Relaxed structures: NaHF2

In NaHF2, a fraction x of the F atoms was replaced by Cl. Every composition used one cell of 16 atoms with 8 of these sites, and the atoms and the lattice relaxed.

NaHF2 (Pnnm), relaxed in HSE06 (VASP):
{"group": "Pnnm", "cell": {"a": 4.728, "b": 5.566, "c": 3.433}, "sites": [["F", "4g", 0.1974, 0.3844, 0], ["H", "2c", 0, 0.5, 0], ["Na", "2a", 0, 0, 0]]}

NaHF2 (Pnnm), relaxed in r2SCAN (VASP):
{"group": "Pnnm", "cell": {"a": 4.679, "b": 5.464, "c": 3.353}, "sites": [["F", "4g", 0.1998, 0.3809, 0], ["H", "2c", 0, 0.5, 0], ["Na", "2a", 0, 0, 0]]}

Na4H4ClF7 (Cm), relaxed in PBEsol (VASP):
{"group": "Cm", "cell": {"a": 9.628, "b": 7.017, "c": 7.357, "beta": 127.96}, "sites": [["Cl", "2a", 0.2282, 0.5, 0.6391], ["F", "2a", 0.1906, 0, 0.6158], ["F", "2a", 0.2755, 0.5, 0.316], ["F", "2a", 0.2979, 0, 0.4114], ["F", "4b", 0.1044, 0.2476, 0.898], ["F", "4b", 0.4072, 0.2464, 0.1205], ["H", "2a", 0.2424, 0, 0.5142], ["H", "2a", 0.2485, 0.5, 0.4363], ["H", "4b", 0.2551, 0.2509, 0.006], ["Na", "2a", 0.0363, 0, 0.0507], ["Na", "2a", 0.4808, 0, 0.9733], ["Na", "4b", 0.4832, 0.2583, 0.497]]}

Na4H4ClF7 (Cm), relaxed in r2SCAN (VASP):
{"group": "Cm", "cell": {"a": 9.531, "b": 6.882, "c": 7.265, "beta": 127.75}, "sites": [["Cl", "2a", 0.2315, 0.5, 0.6376], ["F", "2a", 0.1882, 0, 0.6179], ["F", "2a", 0.2729, 0.5, 0.3046], ["F", "2a", 0.298, 0, 0.4139], ["F", "4b", 0.1056, 0.2477, 0.8991], ["F", "4b", 0.4093, 0.2461, 0.1239], ["H", "2a", 0.2402, 0, 0.5164], ["H", "2a", 0.2466, 0.5, 0.4238], ["H", "4b", 0.2562, 0.2513, 0.0081], ["Na", "2a", 0.0373, 0, 0.054], ["Na", "2a", 0.4777, 0, 0.9698], ["Na", "4b", 0.4827, 0.2574, 0.5]]}

Na4H4Cl5F3 (Cm), relaxed in PBEsol (VASP):
{"group": "Cm", "cell": {"a": 10.679, "b": 7.892, "c": 8.349, "beta": 127.92}, "sites": [["Cl", "2a", 0.0332, 0.5, 0.8615], ["Cl", "2a", 0.4611, 0.5, 0.1203], ["Cl", "2a", 0.4712, 0, 0.1774], ["Cl", "4b", 0.1673, 0.2461, 0.6293], ["F", "2a", 0.0508, 0, 0.8763], ["F", "4b", 0.3407, 0.2521, 0.3805], ["H", "2a", 0.011, 0, 0.9646], ["H", "2a", 0.4937, 0, 0.0105], ["H", "4b", 0.4653, 0.25, 0.4706], ["Na", "2a", 0.2521, 0, 0.4766], ["Na", "2a", 0.2917, 0.5, 0.5295], ["Na", "4b", 0.2442, 0.2414, 0.0112]]}

Na4H4Cl5F3 (Cm), relaxed in r2SCAN (VASP):
{"group": "Cm", "cell": {"a": 10.607, "b": 7.847, "c": 8.322, "beta": 127.64}, "sites": [["Cl", "2a", 0.0332, 0.5, 0.8635], ["Cl", "2a", 0.4648, 0.5, 0.1242], ["Cl", "2a", 0.4703, 0, 0.1791], ["Cl", "4b", 0.1695, 0.2464, 0.6326], ["F", "2a", 0.0496, 0, 0.8713], ["F", "4b", 0.3398, 0.2534, 0.3795], ["H", "2a", 0.012, 0, 0.9587], ["H", "2a", 0.4929, 0, 0.0106], ["H", "4b", 0.4615, 0.2507, 0.4675], ["Na", "2a", 0.2528, 0, 0.4795], ["Na", "2a", 0.2911, 0.5, 0.5289], ["Na", "4b", 0.2459, 0.2435, 0.0125]]}

Na2H2Cl3F (Pm), relaxed in HSE06 (VASP):
{"group": "Pm", "cell": {"a": 5.633, "b": 4.167, "c": 6.769, "beta": 92.58}, "sites": [["Cl", "1a", 0.7924, 0, 0.6265], ["Cl", "1b", 0.2742, 0.5, 0.8644], ["Cl", "1b", 0.7199, 0.5, 0.1502], ["F", "1a", 0.1881, 0, 0.382], ["H", "1a", 0.0495, 0, 0.4667], ["H", "1b", 0.4871, 0.5, 0.9943], ["Na", "1a", 0.9857, 0, 0.0126], ["Na", "1b", 0.5031, 0.5, 0.5033]]}

Na2H2Cl3F (Pm), relaxed in PBEsol (VASP):
{"group": "Pm", "cell": {"a": 5.535, "b": 4.062, "c": 6.68, "beta": 93.44}, "sites": [["Cl", "1a", 0.7915, 0, 0.6212], ["Cl", "1b", 0.2747, 0.5, 0.861], ["Cl", "1b", 0.7279, 0.5, 0.1556], ["F", "1a", 0.1886, 0, 0.3841], ["H", "1a", 0.0393, 0, 0.4715], ["H", "1b", 0.5039, 0.5, 0.9989], ["Na", "1a", 0.0004, 0, 0.0132], ["Na", "1b", 0.4737, 0.5, 0.4947]]}

Na2H2Cl3F (Pm), relaxed in r2SCAN (VASP):
{"group": "Pm", "cell": {"a": 5.531, "b": 4.029, "c": 6.663, "beta": 93.43}, "sites": [["Cl", "1a", 0.788, 0, 0.6245], ["Cl", "1b", 0.2765, 0.5, 0.8612], ["Cl", "1b", 0.7283, 0.5, 0.1566], ["F", "1a", 0.1885, 0, 0.3845], ["H", "1a", 0.0426, 0, 0.4695], ["H", "1b", 0.5032, 0.5, 0.9969], ["Na", "1a", 0.9996, 0, 0.0126], ["Na", "1b", 0.4732, 0.5, 0.4942]]}

NaHCl2 (Pnnm), relaxed in HSE06 (VASP):
{"group": "Pnnm", "cell": {"a": 5.887, "b": 6.944, "c": 4.208}, "sites": [["Cl", "4g", 0.2116, 0.3675, 0], ["H", "2c", 0, 0.5, 0], ["Na", "2a", 0, 0, 0]]}

NaHCl2 (Pnnm), relaxed in PBEsol (VASP):
{"group": "Pnnm", "cell": {"a": 5.819, "b": 6.879, "c": 4.151}, "sites": [["Cl", "4g", 0.2142, 0.3644, 0], ["H", "2c", 0, 0.5, 0], ["Na", "2a", 0, 0, 0]]}

NaHCl2 (Pnnm), relaxed in r2SCAN (VASP):
{"group": "Pnnm", "cell": {"a": 5.839, "b": 6.843, "c": 4.101}, "sites": [["Cl", "4g", 0.2132, 0.3641, 0], ["H", "2c", 0, 0.5, 0], ["Na", "2a", 0, 0, 0]]}
